Relaxed surfaces of BaSrHfSnO6 (F-43m)

Miller indices refer to the conventional cell with roughly a = 8.3 Å. A slab's termination, or an adsorbate's site, needn't be the most stable one. Unless it was free, the lattice is the bulk crystal's, which may come from another functional.

A (100) slab (3 Ba, 3 Hf, 18 O, 3 Sn and 3 Sr atoms), relaxed in r2SCAN with the first 10 atoms held:
30
Lattice="5.8279 0 0 0 5.8279 0 0 0 26.1084" pbc="T T F"
Sr 0 0 12.027
O 2.914 0 12.021
O 0 2.914 12.033
Ba 2.914 2.914 12.027
Hf 2.914 0 14.087
O 1.453 1.461 14.087
O 4.375 1.461 14.087
Sn 0 2.914 14.087
O 1.453 4.367 14.087
O 4.375 4.367 14.087
Ba 0 0 7.949
O 2.914 0 7.893
O 0 2.914 7.898
Sr 2.914 2.914 8.228
Sn 2.914 0 9.933
Hf 0 2.914 9.924
O 1.464 1.457 9.962
O 4.364 1.457 9.962
O 1.464 4.371 9.962
O 4.364 4.371 9.962
O 2.914 0 16.139
Ba 0 0 16.186
O 0 2.914 16.184
Sr 2.914 2.914 16.313
Sn 2.914 0 18.142
Hf 0 2.914 18.138
O 1.479 1.467 18.183
O 4.349 1.467 18.183
O 1.479 4.361 18.183
O 4.349 4.361 18.183

A (110) slab (4 Ba, 4 Hf, 24 O, 4 Sn and 4 Sr atoms), relaxed in r2SCAN with the first 16 atoms held:
40
Lattice="5.8279 0 0 0 8.2419 0 0 0 27.4643" pbc="T T F"
O 0 0.006 12.275
Sr 2.914 0 12.275
Sn 0 2.06 12.275
O 0 4.115 12.275
Ba 2.914 4.121 12.275
Hf 0 6.181 12.275
O 1.453 2.06 13.728
O 4.375 2.06 13.728
O 1.461 6.181 13.736
O 4.367 6.181 13.736
Ba 0 0 15.189
Hf 2.914 2.06 15.189
Sr 0 4.121 15.189
O 2.914 4.127 15.189
Sn 2.914 6.181 15.189
O 2.914 8.236 15.189
O 4.605 6.078 8.247
O 1.025 2.194 8.374
Ba 5.745 8.217 9.208
O 2.843 8.239 9.297
Hf 2.627 2.064 9.416
O 2.941 4.096 9.429
Sr 5.696 4.126 9.35
Sn 3.048 6.166 9.419
O 1.284 6.134 10.533
O 4.531 2.067 10.636
O 1.676 1.973 11.095
O 4.16 6.277 11.079
O 4.581 2.156 16.386
O 1.238 6.094 16.369
O 4.211 6.188 16.829
O 1.63 2.014 16.931
Sn 5.694 2.045 18.045
Hf 0.287 6.185 18.048
O 5.801 8.217 18.035
Sr 3.046 0.005 18.114
O 0.071 4.118 18.168
Ba 2.997 4.096 18.256
O 1.889 6.315 19.09
O 4.137 1.957 19.217

A (211) slab (7 Ba, 7 Hf, 42 O, 7 Sn and 7 Sr atoms), relaxed in r2SCAN with the first 26 atoms held:
70
Lattice="5.8279 0 0 0 14.2753 0 0 0 27.5815" pbc="T T F"
O 0 2.383 12.103
Sr 2.914 2.379 12.108
Hf 2.914 5.948 12.108
O 0 9.513 12.113
Ba 2.914 9.517 12.108
Sn 2.914 13.086 12.108
O 1.461 14.272 12.947
O 4.367 14.272 12.947
O 1.453 7.141 12.952
O 4.375 7.141 12.952
Hf 0 1.19 13.791
Ba 0 4.758 13.791
O 2.914 4.755 13.796
Sn 0 8.327 13.791
Sr 0 11.896 13.791
O 2.914 11.9 13.786
O 1.461 2.383 14.634
O 4.367 2.383 14.634
O 1.453 9.513 14.629
O 4.375 9.513 14.629
Ba 2.914 0 15.473
Sn 2.914 3.569 15.473
O 0 7.141 15.468
Sr 2.914 7.138 15.473
Hf 2.914 10.707 15.473
O 0 14.272 15.478
O 2.876 7.256 7.406
O 2.962 14.244 7.606
Ba 2.726 5.008 8.534
Sr 3.094 12.155 8.698
Sn 2.987 8.457 8.848
Hf 2.878 1.304 8.921
O 5.542 12.095 8.914
O 0.144 5.116 8.988
O 1.253 2.274 9.399
O 1.802 9.921 9.425
O 4.269 2.535 9.565
O 4.673 9.185 9.562
Sn 0.003 3.658 10.345
Hf 0.036 10.768 10.292
O 2.927 0.054 10.437
O 2.693 7.148 10.374
Ba 5.817 14.232 10.45
Sr 5.82 7.03 10.591
O 1.621 4.565 11.303
O 4.468 4.861 11.333
O 4.278 11.821 11.268
O 1.376 11.996 11.304
O 1.35 11.866 16.144
O 4.425 4.67 16.268
O 1.553 4.862 16.272
O 4.226 11.995 16.421
Sr 0.017 2.499 16.996
Ba 5.789 9.543 17.129
O 2.795 2.401 17.211
O 2.866 9.493 17.174
Sn 0.03 13.045 17.25
Hf 5.816 5.833 17.263
O 4.225 7.002 18.028
O 4.767 0.335 18.077
O 1.741 13.996 18.082
O 1.331 7.158 18.178
O 0.112 4.398 18.588
Hf 3.042 1.081 18.658
Sn 2.869 8.222 18.746
O 0.147 11.644 18.655
Sr 2.634 11.62 18.838
Ba 2.751 4.534 19.102
O 2.901 2.283 20.084
O 2.888 9.544 20.085

A (100) slab (5 Ba, 5 Hf, 30 O, 5 Sn and 5 Sr atoms), relaxed in r2SCAN with the first 20 atoms held:
50
Lattice="5.8279 0 0 0 5.8279 0 0 0 34.3502" pbc="T T F"
Hf 2.914 0 14.087
O 1.453 1.461 14.087
O 4.375 1.461 14.087
Sn 0 2.914 14.087
O 1.453 4.367 14.087
O 4.375 4.367 14.087
Ba 0 0 16.148
O 0 2.914 16.142
Sr 2.914 2.914 16.148
O 2.914 0 16.154
Sn 2.914 0 18.208
O 1.461 1.453 18.208
O 4.367 1.453 18.208
Hf 0 2.914 18.208
O 1.461 4.375 18.208
O 4.367 4.375 18.208
Sr 0 0 20.269
O 2.914 0 20.263
O 0 2.914 20.275
Ba 2.914 2.914 20.269
O 2.914 0 7.895
O 0 2.914 7.905
Ba 0 0 7.957
Sr 2.914 2.914 8.241
Sn 2.914 0 9.933
Hf 0 2.914 9.928
O 1.464 1.458 9.97
O 4.364 1.458 9.97
O 1.464 4.37 9.97
O 4.364 4.37 9.97
O 2.914 0 12.01
O 0 2.914 12.045
Sr 0 0 12.052
Ba 2.914 2.914 12.065
Hf 2.914 0 22.326
O 1.441 1.459 22.335
O 4.387 1.459 22.335
Sn 0 2.914 22.318
O 1.441 4.368 22.335
O 4.387 4.368 22.335
Ba 0 0 24.428
O 2.914 0 24.375
O 0 2.914 24.422
Sr 2.914 2.914 24.558
Sn 2.914 0 26.381
O 1.48 1.467 26.421
O 4.348 1.467 26.421
Hf 0 2.914 26.374
O 1.48 4.361 26.421
O 4.348 4.361 26.421
